Relaxed crystal structures

Eu2CuAl4Ge2 (I4/mmm), relaxed in r2SCAN:
{"group": "I4/mmm", "cell": {"a": 4.241, "c": 19.919}, "sites": [["Eu", "4e", 0, 0, 0.1884], ["Cu", "2a", 0, 0, 0], ["Al", "8g", 0, 0.5, 0.067], ["Ge", "4e", 0, 0, 0.3501]]}

EuCu2Ge2 (I4/mmm), relaxed in r2SCAN:
{"group": "I4/mmm", "cell": {"a": 4.171, "c": 10.148}, "sites": [["Eu", "2a", 0, 0, 0], ["Cu", "4d", 0, 0.5, 0.25], ["Ge", "4e", 0, 0, 0.3759]]}

EuNi3Cu2 (P6/mmm), relaxed in r2SCAN:
{"group": "P6/mmm", "cell": {"a": 4.99, "c": 3.93}, "sites": [["Eu", "1a", 0, 0, 0], ["Cu", "2c", "1/3", "2/3", 0], ["Ni", "3g", 0.5, 0, 0.5]]}

EuNiCuP2 (I-4m2), relaxed in r2SCAN:
{"group": "I-4m2", "cell": {"a": 3.964, "c": 9.637}, "sites": [["Eu", "2a", 0, 0, 0], ["Cu", "2c", 0, 0.5, 0.25], ["Ni", "2d", 0, 0.5, 0.75], ["P", "4e", 0, 0, 0.3769]]}

EuNi4Cu (P-6m2), relaxed in r2SCAN:
{"group": "P-6m2", "cell": {"a": 4.96, "c": 3.912}, "sites": [["Eu", "1a", 0, 0, 0], ["Cu", "1c", "1/3", "2/3", 0], ["Ni", "1e", "2/3", "1/3", 0], ["Ni", "3k", 0.5008, 0.4992, 0.5]]}

EuPt4Cu (P-6m2), relaxed in r2SCAN:
{"group": "P-6m2", "cell": {"a": 5.389, "c": 4.265}, "sites": [["Eu", "1a", 0, 0, 0], ["Cu", "1c", "1/3", "2/3", 0], ["Pt", "1e", "2/3", "1/3", 0], ["Pt", "3k", 0.4969, 0.5031, 0.5]]}

EuPt3Cu2 (P6/mmm), relaxed in r2SCAN:
{"group": "P6/mmm", "cell": {"a": 5.388, "c": 4.093}, "sites": [["Eu", "1a", 0, 0, 0], ["Cu", "2c", "1/3", "2/3", 0], ["Pt", "3g", 0.5, 0, 0.5]]}

Eu2Pd5Cu (P4/mmm), relaxed in r2SCAN:
{"group": "P4/mmm", "cell": {"a": 4.175, "c": 8.076}, "sites": [["Eu", "1a", 0, 0, 0], ["Eu", "1b", 0, 0, 0.5], ["Cu", "1c", 0.5, 0.5, 0], ["Pd", "1d", 0.5, 0.5, 0.5], ["Pd", "4i", 0, 0.5, 0.2414]]}

Eu2Pd6Cu (Fm-3m), relaxed in r2SCAN:
{"group": "Fm-3m", "cell": {"a": 8.714}, "sites": [["Eu", "8c", 0.25, 0.25, 0.25], ["Cu", "4a", 0, 0, 0], ["Pd", "24e", 0.2764, 0, 0]]}

EuNi4Cu (Cmmm), relaxed in r2SCAN:
{"group": "Cmmm", "cell": {"a": 4.895, "b": 8.695, "c": 3.921}, "sites": [["Eu", "2a", 0, 0, 0], ["Ni", "4i", 0, 0.327, 0], ["Cu", "2c", 0.5, 0, 0.5], ["Ni", "4f", 0.25, 0.25, 0.5]]}

EuNi4Cu (P63/mmc), relaxed in r2SCAN:
{"group": "P6_3/mmc", "cell": {"a": 4.961, "c": 7.824}, "sites": [["Eu", "2b", 0, 0, 0.25], ["Cu", "2c", "1/3", "2/3", 0.25], ["Ni", "2d", "1/3", "2/3", 0.75], ["Ni", "6g", 0.5, 0, 0]]}

EuNi4Cu (P6/mmm), relaxed in r2SCAN:
{"group": "P6/mmm", "cell": {"a": 4.963, "c": 7.826}, "sites": [["Eu", "1a", 0, 0, 0], ["Eu", "1b", 0, 0, 0.5], ["Ni", "2c", "1/3", "2/3", 0], ["Cu", "2d", "1/3", "2/3", 0.5], ["Ni", "6i", 0.5, 0, 0.2453]]}
